Relaxed crystal structures

Sb3Te2 (R-3m), relaxed in r2SCAN+rVV10:
{"group": "R-3m", "cell": {"a": 4.222, "c": 30.352}, "sites": [["Sb", "3a", 0, 0, 0], ["Sb", "6c", 0, 0, 0.1928], ["Te", "6c", 0, 0, 0.3941]]}

Sb2Te3 (R-3m), relaxed in r2SCAN+rVV10:
{"group": "R-3m", "cell": {"a": 4.313, "c": 29.02}, "sites": [["Te", "3a", 0, 0, 0], ["Sb", "6c", 0, 0, 0.194], ["Te", "6c", 0, 0, 0.3975]]}

In7Te (Fm-3m), relaxed in r2SCAN+rVV10:
{"group": "Fm-3m", "cell": {"a": 9.553}, "sites": [["In", "4a", 0, 0, 0], ["In", "24d", 0, 0.25, 0.25], ["Te", "4b", 0.5, 0.5, 0.5]]}
